Relaxed crystal structures

YBe5 (P6/mmm), relaxed in r2SCAN:
{"group": "P6/mmm", "cell": {"a": 4.746, "c": 3.596}, "sites": [["Y", "1a", 0, 0, 0], ["Be", "2c", "1/3", "2/3", 0], ["Be", "3g", 0.5, 0, 0.5]]}

LiBe3B2 (P6/mmm), relaxed in PBE:
{"group": "P6/mmm", "cell": {"a": 4.212, "c": 3.161}, "sites": [["Li", "1a", 0, 0, 0], ["B", "2c", "1/3", "2/3", 0], ["Be", "3g", 0.5, 0, 0.5]]}

CaBe5 (P6/mmm), relaxed in r2SCAN:
{"group": "P6/mmm", "cell": {"a": 4.743, "c": 3.655}, "sites": [["Ca", "1a", 0, 0, 0], ["Be", "2c", "1/3", "2/3", 0], ["Be", "3g", 0.5, 0, 0.5]]}

ScCo2Be3 (P6/mmm), relaxed in r2SCAN:
{"group": "P6/mmm", "cell": {"a": 4.634, "c": 3.571}, "sites": [["Sc", "1a", 0, 0, 0], ["Co", "2c", "1/3", "2/3", 0], ["Be", "3g", 0.5, 0, 0.5]]}

NbBe5 (P6/mmm), relaxed in PBE:
{"group": "P6/mmm", "cell": {"a": 4.425, "c": 3.374}, "sites": [["Nb", "1a", 0, 0, 0], ["Be", "2c", "1/3", "2/3", 0], ["Be", "3g", 0.5, 0, 0.5]]}
